Relaxed surfaces of Cd5Se4S (P3m1)

Miller indices refer to the conventional cell with roughly a = 4.3 Å, c = 35.5 Å. A slab's termination, or an adsorbate's site, needn't be the most stable one. Unless it was free, the lattice is the bulk crystal's, which may come from another functional.

A (10-10) slab (30 Cd, 6 S and 24 Se atoms), relaxed in r2SCAN+rVV10 with the first 20 atoms held:
60
Lattice="4.2811 0 0 0 34.9162 0 0 0 23.0309" pbc="T T F"
Cd 2.141 0.004 10.898
Se 2.141 4.168 10.898
Cd 2.141 6.818 10.898
Se 2.141 10.984 10.898
Cd 2.141 13.627 10.898
Se 2.141 18.079 10.898
Cd 2.141 20.723 10.898
Se 2.141 25.175 10.898
Cd 2.141 27.819 10.898
Se 2.141 32.27 10.898
S 0 0.727 12.133
Cd 0 3.265 12.133
S 0 7.541 12.133
Cd 0 10.078 12.133
Se 0 14.531 12.133
Cd 0 17.175 12.133
Se 0 21.627 12.133
Cd 0 24.271 12.133
Se 0 28.723 12.133
Cd 0 31.367 12.133
Se 0 4.008 6.972
Se 0 10.778 6.956
Se 0 17.867 6.969
Se 0 24.965 6.971
Se 0 32.104 6.986
Cd 0 13.165 7.769
Cd 0 20.256 7.775
Cd 0 27.355 7.775
Cd 0 6.369 7.868
Cd 0 34.468 7.875
Cd 2.141 3.349 8.342
Cd 2.141 10.162 8.343
Cd 2.141 31.435 8.349
Se 2.141 14.514 8.396
Cd 2.141 17.242 8.351
Se 2.141 21.609 8.394
Cd 2.141 24.337 8.351
Se 2.141 28.71 8.393
S 2.141 0.748 8.472
S 2.141 7.559 8.474
Se 0 4.131 14.644
Cd 0 6.827 14.614
Se 0 11.052 14.612
Se 0 18.077 14.629
Se 0 25.127 14.639
Cd 0 34.837 14.589
Cd 0 13.768 14.698
Cd 0 20.799 14.682
Cd 0 27.849 14.669
Se 0 32.138 14.662
Cd 2.141 2.802 15.233
Cd 2.141 9.73 15.231
Cd 2.141 16.748 15.279
Cd 2.141 23.786 15.267
Cd 2.141 30.8 15.278
S 2.141 0.466 15.803
S 2.141 7.395 15.815
Se 2.141 14.362 16.092
Se 2.141 21.398 16.075
Se 2.141 28.414 16.078

A (11-20) slab (50 Cd, 10 S and 40 Se atoms), relaxed in r2SCAN+rVV10:
100
Lattice="7.4151 0 0 0 34.9162 0 0 0 22.9422" pbc="T T F"
Se 7.241 4.163 6.992
Se 7.24 11.018 6.965
Se 2.627 14.543 6.962
Se 7.252 18.079 6.955
Se 2.637 21.606 6.955
Se 7.259 25.139 6.953
Se 2.636 28.682 6.958
Se 7.259 32.214 6.981
S 2.549 0.732 7.247
S 2.535 7.58 7.251
Cd 0.424 13.417 7.65
Cd 2.035 16.944 7.644
Cd 0.438 20.475 7.642
Cd 2.041 24.003 7.641
Cd 0.442 27.538 7.635
Cd 2.047 31.083 7.649
Cd 2.032 3.082 7.706
Cd 2.023 9.932 7.698
Cd 0.386 6.523 7.817
Cd 0.41 34.571 7.807
Cd 6.196 10.238 9.243
Cd 3.7 13.809 9.238
Cd 6.191 17.33 9.232
Cd 3.701 20.849 9.229
Cd 6.193 24.378 9.225
Cd 3.698 27.903 9.224
Cd 6.205 31.408 9.242
Cd 3.739 0.031 9.346
Cd 6.207 3.336 9.259
Se 3.717 4.246 9.326
Se 3.694 11.133 9.306
Se 6.217 14.651 9.295
Se 3.669 18.17 9.287
Se 6.219 21.698 9.287
Se 3.674 25.223 9.288
Se 6.22 28.736 9.294
Se 3.696 32.268 9.306
S 6.2 0.775 9.388
Cd 3.735 6.92 9.359
S 6.191 7.672 9.389
Cd 0.037 0.019 11.471
S 2.493 0.776 11.471
Cd 2.498 3.331 11.471
Se 7.411 4.233 11.471
Cd 0.03 6.91 11.471
S 2.483 7.683 11.471
Cd 2.486 10.242 11.471
Se 7.386 11.105 11.471
Cd 0.001 13.77 11.471
Se 2.511 14.646 11.471
Cd 2.469 17.311 11.471
Se 7.369 18.171 11.471
Cd 0.004 20.837 11.471
Se 2.523 21.687 11.471
Cd 2.48 24.353 11.471
Se 7.374 25.199 11.471
Cd 0.006 27.861 11.471
Se 2.52 28.721 11.471
Cd 2.489 31.382 11.471
Se 7.398 32.264 11.471
Cd 3.739 0.031 13.596
S 6.2 0.775 13.555
Se 3.717 4.246 13.617
Cd 3.735 6.92 13.584
S 6.191 7.672 13.553
Se 3.694 11.133 13.636
Se 6.217 14.651 13.647
Se 6.22 28.736 13.648
Se 3.696 32.268 13.636
Cd 6.207 3.336 13.683
Cd 6.196 10.238 13.699
Cd 3.7 13.809 13.704
Cd 6.191 17.33 13.71
Se 3.669 18.17 13.655
Cd 3.701 20.849 13.713
Se 6.219 21.698 13.655
Cd 6.193 24.378 13.718
Se 3.674 25.223 13.655
Cd 3.698 27.903 13.718
Cd 6.205 31.408 13.7
Cd 0.386 6.523 15.125
Cd 0.41 34.571 15.135
Cd 2.032 3.082 15.236
Cd 2.023 9.932 15.244
Cd 0.424 13.417 15.292
Cd 2.035 16.944 15.298
Cd 0.438 20.475 15.3
Cd 2.041 24.003 15.301
Cd 0.442 27.538 15.307
Cd 2.047 31.083 15.293
S 2.549 0.732 15.695
S 2.535 7.58 15.691
Se 7.241 4.163 15.95
Se 7.24 11.018 15.977
Se 2.627 14.543 15.98
Se 7.252 18.079 15.987
Se 2.637 21.606 15.987
Se 7.259 25.139 15.989
Se 2.636 28.682 15.985
Se 7.259 32.214 15.961

A (11-21) slab (50 Cd, 10 S and 40 Se atoms), relaxed in r2SCAN+rVV10 with the first 37 atoms held:
100
Lattice="7.4151 0 0 3.7075 34.9818 0 0 0 24.9009" pbc="T T F"
Se 3.708 32.078 10.467
Cd 3.708 34.723 10.629
S 2.472 0.464 10.674
Cd 2.472 2.997 10.829
Se 7.415 3.899 10.884
Cd 7.415 6.543 11.046
S 2.472 7.265 11.091
Cd 2.472 9.797 11.246
Se 7.415 10.701 11.301
Cd 7.415 13.34 11.463
Se 2.472 14.242 11.518
Cd 2.472 16.881 11.68
Se 7.415 17.783 11.735
Cd 7.415 20.422 11.897
Se 2.472 21.325 11.953
Cd 9.887 23.964 12.114
Se 7.415 24.866 12.17
Cd 7.415 27.505 12.331
Se 9.887 28.408 12.387
Cd 9.887 31.047 12.549
Se 7.415 31.947 12.604
S 6.179 0.333 12.81
Cd 7.415 34.592 12.766
Cd 6.179 2.866 12.966
Se 3.708 3.768 13.021
Cd 3.708 6.412 13.183
S 6.179 7.134 13.227
Cd 6.179 9.666 13.382
Se 3.708 10.57 13.438
Cd 3.708 13.209 13.6
Se 6.179 14.111 13.655
Cd 6.179 16.75 13.817
Se 3.708 17.652 13.872
Cd 3.708 20.291 14.034
Se 6.179 21.194 14.089
Cd 6.179 23.833 14.251
Se 3.708 24.735 14.306
Se 2.701 14.476 7.015
Se 7.361 17.894 7.258
Se 2.607 21.512 7.422
Se 7.262 25.066 7.656
Cd 2.275 16.93 7.837
Cd 7.84 14.23 7.902
Se 10.048 28.593 7.905
Cd 7.838 20.32 8.059
Se 7.27 32.088 8.127
Cd 9.456 23.889 8.258
Cd 7.842 27.431 8.5
S 6.248 0.533 8.556
Se 3.5 3.925 8.569
Cd 9.489 30.96 8.754
Se 3.43 10.677 8.907
S 6.222 7.387 8.998
Cd 7.817 34.417 9.053
Cd 5.728 2.845 9.194
Cd 3.538 13.208 9.295
Cd 4.1 6.241 9.462
Se 5.965 14.428 9.487
Cd 6.203 17.146 9.496
Se 3.73 18.031 9.631
Cd 5.66 9.682 9.657
Cd 3.688 20.734 9.673
Se 6.232 21.469 9.767
Cd 6.222 24.177 9.89
Se 3.684 24.971 9.988
Cd 3.675 27.667 10.126
Se 6.193 28.509 10.222
Cd 6.206 31.194 10.35
Cd 3.689 27.416 14.549
Se 6.207 28.249 14.548
Cd 6.205 30.923 14.755
Se 3.692 31.764 14.766
S 2.473 0.214 14.893
Cd 3.725 34.45 14.888
Se 7.416 3.676 15.145
Cd 2.486 2.772 15.193
Cd 7.477 6.375 15.321
S 2.517 7.08 15.308
Cd 7.811 12.825 15.293
Cd 2.012 16.318 15.417
Se 7.422 10.315 15.601
Cd 7.85 19.869 15.643
Cd 2.596 9.643 15.788
Cd 9.471 23.392 15.847
Se 2.636 13.904 15.913
Se 7.232 17.439 16.127
Cd 7.845 26.909 16.101
Cd 9.453 30.469 16.336
Se 2.645 20.948 16.351
Cd 7.817 33.983 16.396
Se 7.258 24.459 16.574
Cd 5.751 2.42 16.708
Cd 4.122 5.844 16.815
Se 10.03 28.019 16.859
S 6.247 0.033 17.023
Se 7.256 31.57 17.065
Cd 5.567 9.199 17.304
Se 3.54 3.432 17.494
S 6.269 6.857 17.456
Se 3.682 10.704 17.808

A (10-11) slab (30 Cd, 6 S and 24 Se atoms), relaxed in r2SCAN+rVV10 with the first 24 atoms held:
60
Lattice="4.2811 0 0 2.1406 35.1125 0 0 0 26.2943" pbc="T T F"
Cd 2.141 24.005 10.981
Se 2.141 3.754 11.317
Se 2.141 28.432 11.451
Cd 2.141 6.388 11.596
Cd 2.141 31.062 11.731
Se 2.141 10.531 12.036
S 4.281 0.201 12.182
Cd 2.141 13.16 12.315
Cd 4.281 2.724 12.45
Se 2.141 17.587 12.785
S 4.281 6.977 12.902
Cd 2.141 20.216 13.065
Cd 4.281 9.5 13.17
Se 2.141 24.643 13.535
Se 4.281 13.928 13.64
Cd 2.141 27.272 13.814
Cd 4.281 16.557 13.919
Se 2.141 31.698 14.284
Se 4.281 20.984 14.389
Cd 2.141 34.333 14.564
Cd 4.281 23.614 14.668
Se 4.281 3.362 15.003
Se 4.281 28.041 15.138
Cd 4.281 5.997 15.283
Se 4.281 3.709 7.514
Se 4.281 10.64 8.128
Cd 4.281 6.007 8.604
S 2.141 0.201 8.692
Cd 2.141 2.855 8.763
Se 4.281 17.729 8.861
Cd 2.141 34.025 9.028
S 2.141 7.232 9.209
Cd 4.281 12.938 9.179
Cd 2.141 9.858 9.425
Se 4.281 24.824 9.668
Se 2.141 14.248 9.896
Cd 4.281 20.022 9.91
Cd 2.141 16.97 10.176
Se 4.281 32.014 10.268
Se 2.141 21.315 10.643
Cd 4.281 27.114 10.701
Cd 4.281 34.437 11.29
Cd 2.141 2.026 15.547
Cd 4.281 30.702 15.538
Se 4.281 10.211 15.736
S 4.281 34.767 15.817
Cd 4.281 12.909 16.116
Cd 2.141 8.833 16.216
S 2.141 6.446 16.536
Se 4.281 17.209 16.491
Cd 4.281 19.923 16.857
Cd 2.141 15.822 17.005
Se 4.281 24.242 17.234
Se 2.141 13.359 17.558
Cd 4.281 26.984 17.619
Cd 2.141 22.851 17.732
Se 4.281 31.351 18.037
Se 2.141 20.38 18.288
Cd 2.141 29.913 18.423
Se 2.141 27.42 19.022
